Relaxed crystal structures

PbFeBr4 (C2/m), relaxed in r2SCAN+U+rVV10:
{"group": "C2/m", "cell": {"a": 14.147, "b": 4.039, "c": 7.269, "beta": 118.34}, "sites": [["Pb", "2a", 0, 0, 0], ["Fe", "2d", 0, 0.5, 0.5], ["Br", "4i", 0.1208, 0, 0.7534], ["Br", "4i", 0.3724, 0, 0.667]]}

K2FeBr4 (P-1), relaxed in r2SCAN+U+rVV10:
{"group": "P-1", "cell": {"a": 7.263, "b": 7.392, "c": 8.951, "alpha": 89.47, "beta": 71.45, "gamma": 88.89}, "sites": [["K", "2i", 0.2164, 0.2273, 0.4462], ["K", "2i", 0.2578, 0.2646, 0.935], ["Fe", "2i", 0.2321, 0.7481, 0.6973], ["Br", "2i", 0.002, 0.4966, 0.7454], ["Br", "2i", 0.0023, 0.9959, 0.2286], ["Br", "2i", 0.4097, 0.7624, 0.4151], ["Br", "2i", 0.4189, 0.7358, 0.8803]]}

KFeBr4 (I-42m), relaxed in r2SCAN+U+rVV10:
{"group": "I-42m", "cell": {"a": 7.05, "c": 8.366}, "sites": [["Fe", "2a", 0, 0, 0], ["K", "2b", 0, 0, 0.5], ["Br", "8i", 0.1917, 0.1917, 0.1644]]}

FeThBr6 (P1), relaxed in r2SCAN+U+rVV10:
{"group": "P1", "cell": {"a": 6.828, "b": 6.86, "c": 7.456, "alpha": 63.05, "beta": 63.19, "gamma": 60.23}, "sites": [["Fe", "1a", 0, 0, 0], ["Th", "1a", 0.3249, 0.348, 0.0029], ["Br", "1a", 0.0823, 0.4014, 0.7508], ["Br", "1a", 0.2262, 0.9241, 0.2438], ["Br", "1a", 0.3944, 0.7777, 0.7475], ["Br", "1a", 0.6022, 0.2392, 0.2493], ["Br", "1a", 0.7664, 0.0891, 0.7571], ["Br", "1a", 0.9064, 0.6126, 0.2524]]}

K2FeBr4 (I-42m), relaxed in r2SCAN+U+rVV10:
{"group": "I-42m", "cell": {"a": 8.001, "c": 9.958}, "sites": [["Fe", "2a", 0, 0, 0], ["K", "4d", 0, 0.5, 0.25], ["Br", "8i", 0.1869, 0.1869, 0.1268]]}

FeThI5Br (P1), relaxed in r2SCAN+U+rVV10:
{"group": "P1", "cell": {"a": 7.206, "b": 7.293, "c": 7.969, "alpha": 63.84, "beta": 64.31, "gamma": 60.66}, "sites": [["Fe", "1a", 0, 0, 0], ["Th", "1a", 0.3196, 0.3525, -0.0085], ["Br", "1a", 0.0856, 0.384, 0.7673], ["I", "1a", 0.2349, 0.9203, 0.2461], ["I", "1a", 0.4003, 0.7807, 0.7423], ["I", "1a", 0.5997, 0.247, 0.2449], ["I", "1a", 0.7669, 0.0919, 0.747], ["I", "1a", 0.9057, 0.6097, 0.2533]]}

LaFeI5Br (P1), relaxed in r2SCAN+U+rVV10:
{"group": "P1", "cell": {"a": 7.337, "b": 7.46, "c": 7.904, "alpha": 61.89, "beta": 63.21, "gamma": 60.21}, "sites": [["Fe", "1a", 0, 0, 0], ["La", "1a", 0.3186, 0.3348, -0.0035], ["Br", "1a", 0.0816, 0.3578, 0.7687], ["I", "1a", 0.2333, 0.8923, 0.2555], ["I", "1a", 0.3862, 0.7855, 0.7498], ["I", "1a", 0.6225, 0.229, 0.2429], ["I", "1a", 0.7778, 0.0894, 0.7425], ["I", "1a", 0.9011, 0.6229, 0.2503]]}

LaFeI5Br (P1), relaxed in r2SCAN+rVV10:
{"group": "P1", "cell": {"a": 7.318, "b": 7.446, "c": 7.881, "alpha": 61.74, "beta": 63.04, "gamma": 60.19}, "sites": [["Fe", "1a", 0, 0, 0], ["La", "1a", 0.3198, 0.3377, -0.0087], ["Br", "1a", 0.0817, 0.3597, 0.7655], ["I", "1a", 0.2333, 0.8945, 0.2539], ["I", "1a", 0.3885, 0.7889, 0.7483], ["I", "1a", 0.6233, 0.2299, 0.2402], ["I", "1a", 0.7812, 0.088, 0.741], ["I", "1a", 0.9023, 0.6231, 0.2499]]}

FeThI5Br (P1), relaxed in r2SCAN+U+rVV10:
{"group": "P1", "cell": {"a": 7.809, "b": 7.684, "c": 7.043, "alpha": 71.32, "beta": 71.09, "gamma": 107.98}, "sites": [["Fe", "1a", 0, 0, 0], ["Th", "1a", -0.0026, -0.0115, 0.5021], ["Br", "1a", 0.8476, 0.6642, 0.3982], ["I", "1a", 0.3629, 0.1897, 0.0316], ["I", "1a", 0.8014, 0.1799, 0.2402], ["I", "1a", 0.1937, 0.8102, 0.774], ["I", "1a", 0.6381, 0.8015, 0.9733], ["I", "1a", 0.1635, 0.3601, 0.583]]}

MgThI5Br (P1), relaxed in r2SCAN+U+rVV10:
{"group": "P1", "cell": {"a": 7.822, "b": 7.719, "c": 7.304, "alpha": 70.78, "beta": 70.64, "gamma": 107.79}, "sites": [["Mg", "1a", 0, 0, 0], ["Th", "1a", 0.002, -0.0053, 0.4972], ["Br", "1a", 0.8485, 0.6716, 0.3977], ["I", "1a", 0.3677, 0.1922, 0.0356], ["I", "1a", 0.8076, 0.1873, 0.2421], ["I", "1a", 0.1949, 0.8126, 0.7621], ["I", "1a", 0.6392, 0.8075, 0.958], ["I", "1a", 0.1712, 0.3647, 0.5729]]}

FeThI5Br (P-1), relaxed in r2SCAN+U+rVV10:
{"group": "P-1", "cell": {"a": 8.47, "b": 8.09, "c": 14.938, "alpha": 74.11, "beta": 52.44, "gamma": 102.62}, "sites": [["Th", "1a", 0, 0, 0], ["Th", "1b", 0, 0, 0.5], ["Fe", "2i", 0.0132, 0.0241, 0.2419], ["Br", "2i", 0.4569, 0.2801, 0.324], ["I", "2i", 0.358, 0.2752, -0.0193], ["I", "2i", 0.3637, 0.2082, 0.6874], ["I", "2i", 0.9321, 0.2588, 0.3409], ["I", "2i", 0.8772, 0.2063, 0.667], ["I", "2i", 0.8416, 0.289, 0.9837]]}

FeInI4Br (P1), relaxed in r2SCAN+U+rVV10:
{"group": "P1", "cell": {"a": 6.759, "b": 7.12, "c": 7.27, "alpha": 74.79, "beta": 64.75, "gamma": 63.01}, "sites": [["Fe", "1a", 0, 0, 0], ["In", "1a", 0.5989, 0.5837, 0.0033], ["I", "1a", 0.0008, 0.6109, 0.9991], ["I", "1a", 0.2018, 0.8688, 0.2963], ["I", "1a", 0.5615, 0.2321, 0.2821], ["I", "1a", 0.861, 0.2809, 0.6955], ["Br", "1a", 0.448, 0.8749, 0.7337]]}

ZnInI4Br (R3), relaxed in r2SCAN+U+rVV10:
{"group": "R3", "cell": {"a": 7.344, "c": 20.845}, "sites": [["Zn", "3a", 0, 0, 0], ["In", "3a", 0, 0, 0.3329], ["I", "3a", 0, 0, 0.8819], ["I", "9b", 0.0089, 0.3407, 0.7258], ["Br", "3a", 0, 0, 0.2154]]}

FeThI5Br (P1), relaxed in r2SCAN+U+rVV10:
{"group": "P1", "cell": {"a": 7.897, "b": 7.83, "c": 7.967, "alpha": 54.12, "beta": 54.2, "gamma": 54.75}, "sites": [["Fe", "1a", 0, 0, 0], ["Th", "1a", 0.4961, 0.4807, 0.5125], ["Br", "1a", 0.3888, 0.0874, 0.762], ["I", "1a", 0.7622, 0.4098, 0.0678], ["I", "1a", 0.0707, 0.7626, 0.4078], ["I", "1a", 0.5893, 0.9212, 0.2422], ["I", "1a", 0.244, 0.5898, 0.9324], ["I", "1a", 0.9303, 0.2362, 0.5929]]}
